Relaxed structures: amorphous P0.7In0.3O2.2 on GaN

The learned potential PET-MAD made the insulator by melting and quenching. DFT then relaxed each cell, the stacks only partly.

A periodic stack with two interfaces, and hydrogen caps where the channel is cut (Ga120H18In11N120O88P25), relaxed in r2SCAN:
382
Lattice="9.5674 5.5237 0 -9.5674 5.5237 0 0 0 49.2589" pbc="T T T"
Ga -1.612 2.717 0.033
Ga 4.742 2.806 0.01
Ga 1.571 2.78 0.113
Ga -6.354 5.538 0.111
Ga -3.205 5.533 0.055
Ga -1.555 8.18 0.058
Ga 1.61 8.326 0.113
N 6.342 7.302 0.497
N -1.615 4.585 0.591
N 1.543 4.662 0.557
N -3.243 7.373 0.645
N -1.586 10.072 0.596
N -0.025 1.79 0.667
N 3.175 1.866 0.65
N -4.767 4.58 0.682
N 4.752 4.612 0.677
N -7.961 4.656 0.684
N 0.082 7.367 0.735
N 3.196 7.419 0.669
Ga 1.585 4.633 2.538
Ga 6.364 7.352 2.541
Ga -0.004 1.827 2.609
Ga 3.192 1.849 2.609
Ga -7.976 4.61 2.619
Ga -4.778 4.593 2.609
Ga -1.586 4.608 2.569
Ga 4.779 4.608 2.593
Ga -3.201 7.369 2.6
Ga 0.015 7.356 2.628
Ga 3.193 7.373 2.595
Ga -1.593 10.12 2.568
N 0 0 3.237
N -4.784 2.762 3.237
N -1.595 2.762 3.237
N 1.595 2.762 3.237
N 4.784 2.762 3.237
N -6.378 5.524 3.237
N -3.189 5.524 3.237
N 0 5.524 3.237
N 3.189 5.524 3.237
N 6.378 5.524 3.237
N -1.595 8.286 3.237
N 1.595 8.286 3.237
Ga 0 0 5.194
Ga -4.784 2.762 5.194
Ga -1.595 2.762 5.194
Ga 1.595 2.762 5.194
Ga 4.784 2.762 5.194
Ga -6.378 5.524 5.194
Ga -3.189 5.524 5.194
Ga 0 5.524 5.194
Ga 3.189 5.524 5.194
Ga 6.378 5.524 5.194
Ga -1.595 8.286 5.194
Ga 1.595 8.286 5.194
N -3.189 1.841 5.835
N 0 1.841 5.835
N 3.189 1.841 5.835
N -7.973 4.603 5.835
N -4.784 4.603 5.835
N -1.595 4.603 5.835
N 1.595 4.603 5.835
N 4.784 4.603 5.835
N 7.973 4.603 5.835
N -3.189 7.365 5.835
N 0 7.365 5.835
N 3.189 7.365 5.835
Ga -3.189 1.841 7.792
Ga 0 1.841 7.792
Ga 3.189 1.841 7.792
Ga -7.973 4.603 7.792
Ga -4.784 4.603 7.792
Ga -1.595 4.603 7.792
Ga 1.595 4.603 7.792
Ga 4.784 4.603 7.792
Ga 7.973 4.603 7.792
Ga -3.189 7.365 7.792
Ga 0 7.365 7.792
Ga 3.189 7.365 7.792
N 0 0 8.432
N -4.784 2.762 8.432
N -1.595 2.762 8.432
N 1.595 2.762 8.432
N 4.784 2.762 8.432
N -6.378 5.524 8.432
N -3.189 5.524 8.432
N 0 5.524 8.432
N 3.189 5.524 8.432
N 6.378 5.524 8.432
N -1.595 8.286 8.432
N 1.595 8.286 8.432
Ga 0 0 10.389
Ga -4.784 2.762 10.389
Ga -1.595 2.762 10.389
Ga 1.595 2.762 10.389
Ga 4.784 2.762 10.389
Ga -6.378 5.524 10.389
Ga -3.189 5.524 10.389
Ga 0 5.524 10.389
Ga 3.189 5.524 10.389
Ga 6.378 5.524 10.389
Ga -1.595 8.286 10.389
Ga 1.595 8.286 10.389
N -3.189 1.841 11.029
N 0 1.841 11.029
N 3.189 1.841 11.029
N -7.973 4.603 11.029
N -4.784 4.603 11.029
N -1.595 4.603 11.029
N 1.595 4.603 11.029
N 4.784 4.603 11.029
N 7.973 4.603 11.029
N -3.189 7.365 11.029
N 0 7.365 11.029
N 3.189 7.365 11.029
H -3.189 1.841 12.049
H 0 1.841 12.049
H 3.189 1.841 12.049
H -7.973 4.603 12.049
H -1.595 4.603 12.049
H 4.784 4.603 12.049
H -3.189 7.365 12.049
H 0 7.365 12.049
H 3.189 7.365 12.049
H -3.189 1.841 16.009
H 0 1.841 16.009
H 3.189 1.841 16.009
H -7.973 4.603 16.009
H -1.595 4.603 16.009
H 4.784 4.603 16.009
H -3.189 7.365 16.009
H 0 7.365 16.009
H 3.189 7.365 16.009
N -3.189 1.841 17.029
N 0 1.841 17.029
N 3.189 1.841 17.029
N -7.973 4.603 17.029
N -4.784 4.603 17.029
N -1.595 4.603 17.029
N 1.595 4.603 17.029
N 4.784 4.603 17.029
N 7.973 4.603 17.029
N -3.189 7.365 17.029
N 0 7.365 17.029
N 3.189 7.365 17.029
Ga 0 0 17.669
Ga -4.784 2.762 17.669
Ga -1.595 2.762 17.669
Ga 1.595 2.762 17.669
Ga 4.784 2.762 17.669
Ga -6.378 5.524 17.669
Ga -3.189 5.524 17.669
Ga 0 5.524 17.669
Ga 3.189 5.524 17.669
Ga 6.378 5.524 17.669
Ga -1.595 8.286 17.669
Ga 1.595 8.286 17.669
N 0 0 19.626
N -4.784 2.762 19.626
N -1.595 2.762 19.626
N 1.595 2.762 19.626
N 4.784 2.762 19.626
N -6.378 5.524 19.626
N -3.189 5.524 19.626
N 0 5.524 19.626
N 3.189 5.524 19.626
N 6.378 5.524 19.626
N -1.595 8.286 19.626
N 1.595 8.286 19.626
Ga -3.189 1.841 20.266
Ga 0 1.841 20.266
Ga 3.189 1.841 20.266
Ga -7.973 4.603 20.266
Ga -4.784 4.603 20.266
Ga -1.595 4.603 20.266
Ga 1.595 4.603 20.266
Ga 4.784 4.603 20.266
Ga 7.973 4.603 20.266
Ga -3.189 7.365 20.266
Ga 0 7.365 20.266
Ga 3.189 7.365 20.266
N -3.189 1.841 22.223
N 0 1.841 22.223
N 3.189 1.841 22.223
N -7.973 4.603 22.223
N -4.784 4.603 22.223
N -1.595 4.603 22.223
N 1.595 4.603 22.223
N 4.784 4.603 22.223
N 7.973 4.603 22.223
N -3.189 7.365 22.223
N 0 7.365 22.223
N 3.189 7.365 22.223
Ga 0 0 22.863
Ga -4.784 2.762 22.863
Ga -1.595 2.762 22.863
Ga 1.595 2.762 22.863
Ga 4.784 2.762 22.863
Ga -6.378 5.524 22.863
Ga -3.189 5.524 22.863
Ga 0 5.524 22.863
Ga 3.189 5.524 22.863
Ga 6.378 5.524 22.863
Ga -1.595 8.286 22.863
Ga 1.595 8.286 22.863
N 0 0 24.82
N -4.784 2.762 24.82
N -1.595 2.762 24.82
N 1.595 2.762 24.82
N 4.784 2.762 24.82
N -6.378 5.524 24.82
N -3.189 5.524 24.82
N 0 5.524 24.82
N 3.189 5.524 24.82
N 6.378 5.524 24.82
N -1.595 8.286 24.82
N 1.595 8.286 24.82
Ga -0.009 1.844 25.449
Ga -1.594 4.612 25.447
Ga 6.376 7.36 25.427
Ga 3.189 1.847 25.458
Ga -7.979 4.618 25.456
Ga -4.776 4.588 25.461
Ga 1.597 4.615 25.483
Ga 4.78 4.604 25.498
Ga -3.19 7.362 25.481
Ga 0.001 7.365 25.47
Ga 3.199 7.358 25.476
Ga -1.587 10.129 25.501
N 6.389 7.322 27.328
N -0.035 1.874 27.372
N 3.169 1.853 27.404
N -4.766 4.546 27.413
N -7.99 4.67 27.402
N -1.582 4.659 27.37
N -3.184 7.35 27.44
N 0.02 7.394 27.44
N 3.21 7.372 27.415
N 1.58 4.633 27.451
N 4.783 4.6 27.453
N -1.556 10.121 27.523
Ga -1.628 2.797 27.99
Ga 1.567 2.779 27.987
Ga -6.364 5.516 27.986
Ga 6.385 5.53 28.024
Ga 1.631 8.344 27.98
Ga 0.019 0.087 28.128
Ga 4.757 2.748 28.092
Ga -3.188 5.475 28.057
Ga -0.007 5.553 28.056
Ga 4.851 8.218 28.052
Ga -1.594 8.26 28.073
Ga 3.132 5.553 28.216
O -2.338 3.061 29.601
O 1.958 6.42 29.712
O 1.262 2.822 29.8
O 3.571 4.431 29.759
O -6.072 5.475 29.804
O 4.689 7.526 29.834
O -4.715 7.585 29.829
O 1.647 8.839 29.808
O 0.093 0.574 29.945
O -0.655 5.616 29.909
O 6.437 5.697 29.905
O -3.547 5.425 29.976
O -1.55 7.981 29.973
P -4.864 6.188 30.435
P 5.588 6.668 30.724
P 1.81 7.591 30.666
P 0.691 1.753 30.753
P -0.961 6.855 30.805
In -2.073 4.172 31.221
P 3.695 4.504 31.258
O 0.397 7.365 31.437
O -0.406 2.508 31.567
O 4.61 5.745 31.609
O 1.761 1.257 31.695
O -3.263 1.898 31.828
O 2.76 7.7 31.83
O 2.284 4.849 31.911
O -4.945 6.104 31.943
O 4.21 3.325 31.973
O -1.757 6.325 31.986
In -6.322 7.265 33.096
In -1.631 1.856 33.167
O 9.146 5.729 33.219
O 1.368 9.519 33.202
O -2.097 3.876 33.33
O 0.418 5.053 33.404
P 1.885 4.697 33.472
In 2.078 7.712 33.81
P -8.783 5.179 33.934
O 2.157 3.323 33.984
O 2.654 5.788 34.223
O -4.643 7.941 34.241
In -1.305 5.5 34.373
O -7.741 6.113 34.464
O -0.086 7.528 34.549
O 6.993 6.567 34.839
O -2.258 8.742 34.867
O -2.966 6.338 35.208
P -3.578 7.721 35.236
P -0.767 8.63 35.337
O -0.003 9.967 35.264
O 3.044 8.162 35.66
O 4.858 6.447 36.118
P 6.453 6.362 36.198
O -0.696 5.732 36.615
O -4.031 8.161 36.615
P 3.718 7.392 36.752
O 6.897 5.131 36.912
O -0.776 8.313 36.87
O -2.739 2.132 37.076
O -4.98 2.952 37.586
O 2.904 6.59 37.694
P -0.767 6.761 37.701
In -2.901 8.899 38.121
P -3.661 2.472 38.324
O -2.091 7.009 38.426
O 0.38 6.872 38.656
O -0.419 2.364 38.813
O 5.533 6.574 38.818
O -3.079 3.393 39.291
O 1.354 4.105 39.499
In 2.053 6.01 39.614
O 6.212 4.377 39.797
P 0.224 3.147 39.88
P 5.407 5.635 40.153
O 3.944 5.34 40.252
O -5.579 3.743 40.463
O -0.748 3.873 40.848
O 1.005 2.028 40.854
O 6.047 6.429 41.24
In -2.405 2.718 41.337
O 1.989 7.094 41.42
P -5.256 4.101 41.85
O -0.993 1.494 42.341
P 0.508 1.585 42.263
O -3.92 3.569 42.407
O -5.449 5.526 42.381
O -8.328 5.907 42.762
P 2.387 7.505 42.806
O 3.087 8.922 42.836
O 0.964 2.873 43.13
O 0.986 7.865 43.542
O 3.218 6.573 43.623
In -6.635 5.555 44.073
P 1.51 2.986 44.592
O -0.876 6.597 44.627
O 2.019 4.354 44.778
O 2.453 1.874 44.92
P 0.375 7.404 44.93
O 0.117 2.88 45.413
O 4.953 4.636 45.439
O -4.943 4.968 45.35
O -7.76 4.606 45.517
In 3.27 5.793 45.63
O -3.085 8.33 45.731
O -0.14 8.704 45.703
O 1.408 6.768 45.772
In -2.201 6.6 46.209
P 5.627 3.811 46.514
P 0.904 9.612 46.584
P -4.918 4.761 46.846
P 0.011 3.222 46.957
O -0.079 4.724 47.218
O -4.863 3.302 47.327
O -1.276 2.545 47.435
O 4.646 3.004 47.422
O -3.519 5.398 47.356
O 0.083 10.646 47.351
O 1.3 2.639 47.535
O 6.535 4.66 47.454
O -6.037 5.55 47.537
O 1.607 8.664 47.541
O 3.682 6.043 47.571
O -1.251 6.942 47.942
Ga -0.119 5.616 49.04
Ga 6.338 5.404 49.166
Ga 3.183 5.576 49.214
Ga 4.737 8.275 49.159
Ga 0.003 11.004 49.241

A periodic stack with two interfaces, and hydrogen caps where the channel is cut (Ga120H18In11N120O88P25), relaxed in r2SCAN:
382
Lattice="9.5674 5.5237 0 -9.5674 5.5237 0 0 0 46.7958" pbc="T T T"
Ga 1.61 2.747 0.014
Ga 6.358 5.529 0.026
Ga 4.724 8.263 -0.002
Ga 3.15 5.548 0.076
Ga -1.562 8.318 0.14
Ga 4.808 2.796 0.234
Ga -3.167 5.533 0.157
N 0.018 1.774 0.576
N -3.204 1.864 0.588
N -1.579 4.542 0.585
N -4.789 4.601 0.584
N 1.552 4.595 0.589
N 0.025 7.359 0.607
N 3.112 7.408 0.638
N 3.204 1.88 0.708
N 7.943 4.639 0.681
N -7.867 4.65 0.689
N 4.76 4.651 0.69
N -3.16 7.372 0.788
Ga 0.001 1.825 2.561
Ga 3.183 1.839 2.632
Ga -3.19 1.851 2.568
Ga -7.956 4.598 2.597
Ga -4.796 4.599 2.581
Ga -1.578 4.59 2.566
Ga 1.583 4.604 2.565
Ga 4.78 4.619 2.629
Ga 7.969 4.613 2.617
Ga 0.021 7.36 2.562
Ga 3.168 7.381 2.57
Ga -3.18 7.367 2.679
N 0 0 3.237
N -4.784 2.762 3.237
N -1.595 2.762 3.237
N 1.595 2.762 3.237
N 4.784 2.762 3.237
N -6.378 5.524 3.237
N -3.189 5.524 3.237
N 0 5.524 3.237
N 3.189 5.524 3.237
N 6.378 5.524 3.237
N -1.595 8.286 3.237
N 1.595 8.286 3.237
Ga 0 0 5.194
Ga -4.784 2.762 5.194
Ga -1.595 2.762 5.194
Ga 1.595 2.762 5.194
Ga 4.784 2.762 5.194
Ga -6.378 5.524 5.194
Ga -3.189 5.524 5.194
Ga 0 5.524 5.194
Ga 3.189 5.524 5.194
Ga 6.378 5.524 5.194
Ga -1.595 8.286 5.194
Ga 1.595 8.286 5.194
N -3.189 1.841 5.834
N 0 1.841 5.834
N 3.189 1.841 5.834
N -7.973 4.603 5.834
N -4.784 4.603 5.834
N -1.595 4.603 5.834
N 1.595 4.603 5.834
N 4.784 4.603 5.834
N 7.973 4.603 5.834
N -3.189 7.365 5.834
N 0 7.365 5.834
N 3.189 7.365 5.834
Ga -3.189 1.841 7.792
Ga 0 1.841 7.792
Ga 3.189 1.841 7.792
Ga -7.973 4.603 7.792
Ga -4.784 4.603 7.792
Ga -1.595 4.603 7.792
Ga 1.595 4.603 7.792
Ga 4.784 4.603 7.792
Ga 7.973 4.603 7.792
Ga -3.189 7.365 7.792
Ga 0 7.365 7.792
Ga 3.189 7.365 7.792
N 0 0 8.432
N -4.784 2.762 8.432
N -1.595 2.762 8.432
N 1.595 2.762 8.432
N 4.784 2.762 8.432
N -6.378 5.524 8.432
N -3.189 5.524 8.432
N 0 5.524 8.432
N 3.189 5.524 8.432
N 6.378 5.524 8.432
N -1.595 8.286 8.432
N 1.595 8.286 8.432
Ga 0 0 10.389
Ga -4.784 2.762 10.389
Ga -1.595 2.762 10.389
Ga 1.595 2.762 10.389
Ga 4.784 2.762 10.389
Ga -6.378 5.524 10.389
Ga -3.189 5.524 10.389
Ga 0 5.524 10.389
Ga 3.189 5.524 10.389
Ga 6.378 5.524 10.389
Ga -1.595 8.286 10.389
Ga 1.595 8.286 10.389
N -3.189 1.841 11.029
N 0 1.841 11.029
N 3.189 1.841 11.029
N -7.973 4.603 11.029
N -4.784 4.603 11.029
N -1.595 4.603 11.029
N 1.595 4.603 11.029
N 4.784 4.603 11.029
N 7.973 4.603 11.029
N -3.189 7.365 11.029
N 0 7.365 11.029
N 3.189 7.365 11.029
H -3.189 1.841 12.049
H 0 1.841 12.049
H 3.189 1.841 12.049
H -7.973 4.603 12.049
H -1.595 4.603 12.049
H 4.784 4.603 12.049
H -3.189 7.365 12.049
H 0 7.365 12.049
H 3.189 7.365 12.049
H -3.189 1.841 16.009
H 0 1.841 16.009
H 3.189 1.841 16.009
H -7.973 4.603 16.009
H -1.595 4.603 16.009
H 4.784 4.603 16.009
H -3.189 7.365 16.009
H 0 7.365 16.009
H 3.189 7.365 16.009
N -3.189 1.841 17.029
N 0 1.841 17.029
N 3.189 1.841 17.029
N -7.973 4.603 17.029
N -4.784 4.603 17.029
N -1.595 4.603 17.029
N 1.595 4.603 17.029
N 4.784 4.603 17.029
N 7.973 4.603 17.029
N -3.189 7.365 17.029
N 0 7.365 17.029
N 3.189 7.365 17.029
Ga 0 0 17.669
Ga -4.784 2.762 17.669
Ga -1.595 2.762 17.669
Ga 1.595 2.762 17.669
Ga 4.784 2.762 17.669
Ga -6.378 5.524 17.669
Ga -3.189 5.524 17.669
Ga 0 5.524 17.669
Ga 3.189 5.524 17.669
Ga 6.378 5.524 17.669
Ga -1.595 8.286 17.669
Ga 1.595 8.286 17.669
N 0 0 19.626
N -4.784 2.762 19.626
N -1.595 2.762 19.626
N 1.595 2.762 19.626
N 4.784 2.762 19.626
N -6.378 5.524 19.626
N -3.189 5.524 19.626
N 0 5.524 19.626
N 3.189 5.524 19.626
N 6.378 5.524 19.626
N -1.595 8.286 19.626
N 1.595 8.286 19.626
Ga -3.189 1.841 20.266
Ga 0 1.841 20.266
Ga 3.189 1.841 20.266
Ga -7.973 4.603 20.266
Ga -4.784 4.603 20.266
Ga -1.595 4.603 20.266
Ga 1.595 4.603 20.266
Ga 4.784 4.603 20.266
Ga 7.973 4.603 20.266
Ga -3.189 7.365 20.266
Ga 0 7.365 20.266
Ga 3.189 7.365 20.266
N -3.189 1.841 22.223
N 0 1.841 22.223
N 3.189 1.841 22.223
N -7.973 4.603 22.223
N -4.784 4.603 22.223
N -1.595 4.603 22.223
N 1.595 4.603 22.223
N 4.784 4.603 22.223
N 7.973 4.603 22.223
N -3.189 7.365 22.223
N 0 7.365 22.223
N 3.189 7.365 22.223
Ga 0 0 22.863
Ga -4.784 2.762 22.863
Ga -1.595 2.762 22.863
Ga 1.595 2.762 22.863
Ga 4.784 2.762 22.863
Ga -6.378 5.524 22.863
Ga -3.189 5.524 22.863
Ga 0 5.524 22.863
Ga 3.189 5.524 22.863
Ga 6.378 5.524 22.863
Ga -1.595 8.286 22.863
Ga 1.595 8.286 22.863
N 0 0 24.82
N -4.784 2.762 24.82
N -1.595 2.762 24.82
N 1.595 2.762 24.82
N 4.784 2.762 24.82
N -6.378 5.524 24.82
N -3.189 5.524 24.82
N 0 5.524 24.82
N 3.189 5.524 24.82
N 6.378 5.524 24.82
N -1.595 8.286 24.82
N 1.595 8.286 24.82
Ga -7.953 4.597 25.444
Ga 4.779 4.608 25.446
Ga -1.601 10.119 25.41
Ga -3.191 1.846 25.477
Ga -0.014 1.869 25.459
Ga -4.774 4.598 25.494
Ga -1.591 4.614 25.452
Ga 1.587 4.601 25.499
Ga -3.189 7.346 25.501
Ga -6.383 7.36 25.465
Ga 0.001 7.354 25.481
Ga 3.201 7.37 25.458
N -1.552 4.647 27.328
N -1.593 10.099 27.34
N -0.053 1.89 27.401
N -7.938 4.603 27.402
N -4.789 4.583 27.44
N 4.783 4.607 27.395
N -6.385 7.345 27.433
N 6.368 7.32 27.435
N 0.011 7.361 27.449
N 3.217 7.374 27.369
N 1.607 4.571 27.481
N -3.195 7.329 27.479
Ga -0.005 0.003 27.825
Ga 4.775 2.762 27.997
Ga 3.189 5.538 28.019
Ga 6.397 5.493 27.963
Ga -1.591 8.266 27.998
Ga 1.616 8.277 27.997
Ga 1.581 2.724 28.067
Ga -1.696 2.849 28.117
Ga -6.35 5.507 28.065
Ga -4.732 2.768 28.156
Ga -3.164 5.371 28.223
Ga -0.019 5.499 28.153
O -2.862 3.765 29.366
O -9.448 5.551 29.657
O 4.291 3.303 29.761
O 1.534 2.139 29.923
O 6.563 5.281 29.857
O -0.263 5.399 29.925
O 3.012 5.879 29.853
O 1.797 8.123 29.856
O -1.649 8.63 29.862
O -6.115 5.489 29.963
O -3.687 6.185 29.984
O 4.324 8.017 29.952
O -0.945 2.233 30.208
P 3.014 7.33 30.344
P 0.304 1.361 30.371
P 7.188 4.159 30.65
P -4.918 5.859 30.822
In -1.549 4.241 30.932
P 4.524 3.182 31.246
O -3.48 8.956 31.515
O -5.221 7.202 31.643
O 8.116 4.688 31.772
O 0.423 0.85 31.863
O 2.976 7.277 31.895
O -4.683 4.866 31.954
O 3.751 4.048 32.158
P 8.757 5.813 32.711
O -1.837 4.358 32.91
O -1.78 1.391 32.954
P 2.418 7.41 33.377
O 1.182 8.238 33.389
O 0.712 2.784 33.68
In -3.621 5.029 33.694
O -6.769 6.756 33.782
O -0.289 10.608 33.882
O 2.388 6.045 33.985
O 5.178 6.304 33.979
O 3.593 8.274 34.04
In 3.955 4.564 34.267
P 1.907 2.198 34.455
In -1.23 2.865 34.457
O -4.029 8.63 34.5
O -3.608 3.12 34.583
P 4.864 7.566 34.743
O -0.499 6.836 35.005
In -0.119 8.865 35.021
O 2.614 3.324 35.231
O -2.867 5.977 35.341
O 1.035 1.38 35.59
O -0.899 4.449 35.765
P -1.377 5.872 35.768
P -3.52 8.949 35.914
O 1.522 9.862 35.888
O -2.008 9.15 35.952
O -1.632 1.615 36.156
O 4.469 7.39 36.186
O 5.24 4.723 36.266
P -8.155 5.711 36.527
O -3.932 7.924 36.992
O -6.916 6.149 37.249
O 0.037 0.034 37.33
O -1.258 6.391 37.278
P -1.165 1.126 37.517
In 5.23 6.213 37.715
O 7.255 5.914 38.209
In -5.088 6.801 38.159
O -0.484 2.149 38.382
O 3.572 5.257 38.709
P -1.688 5.876 38.711
O -4.396 2.543 38.798
O -3.19 5.942 38.796
O -1.062 4.58 39.06
O -5.869 5.32 39.346
O -0.955 7.014 39.597
O 1.594 3.951 39.751
P 3.037 4.332 39.779
O 3.996 3.106 39.95
P -3.964 2.65 40.228
In -0.331 2.949 40.255
O -2.524 2.646 40.549
O 2.446 7.537 40.629
O 1.122 1.291 40.803
P -5.413 5.23 40.77
O -2.544 8.292 40.912
O -4.693 3.844 41.006
O 4.931 6.918 40.983
P -1.504 7.217 41.089
O 3.239 5.141 41.213
O -4.558 6.33 41.252
P 3.399 6.708 41.338
O -1.905 5.77 41.476
O -6.681 5.123 41.705
P -8.155 5.752 41.804
In -4.475 8.382 41.815
O 0.537 10.071 41.849
O -0.41 7.52 42.143
O -0.7 2.821 42.503
O 5.482 4.754 42.721
O 3.414 6.958 42.896
O 6.767 6.898 43.037
O 3.414 2.267 43.053
O -3.205 7.381 43.207
O 7.927 4.77 43.344
O -8.154 6.331 43.294
P -1.835 2.553 43.491
P 6.586 5.379 43.54
In -1.553 5.451 43.457
In -0.067 9.01 43.545
O -2.746 3.765 43.616
P 2.568 1.597 44.085
P 3.249 7.134 44.432
P -3.25 7.472 44.691
O 1.934 7.894 44.697
O -0.135 5.591 44.837
O -1.299 2.184 44.902
O -6.341 6.013 44.939
O 4.429 7.97 44.938
O 1.818 2.589 44.976
O 6.174 5.489 45.006
O 3.205 5.727 45.013
O -3.195 5.98 45.14
O -1.907 8.128 45.111
O -4.456 8.233 45.206
O 0.293 9.636 45.45
Ga -0.029 5.534 46.634
Ga 1.485 8.418 46.596
Ga -1.567 2.691 46.708
Ga -6.351 5.606 46.787
Ga 0.039 10.93 46.781
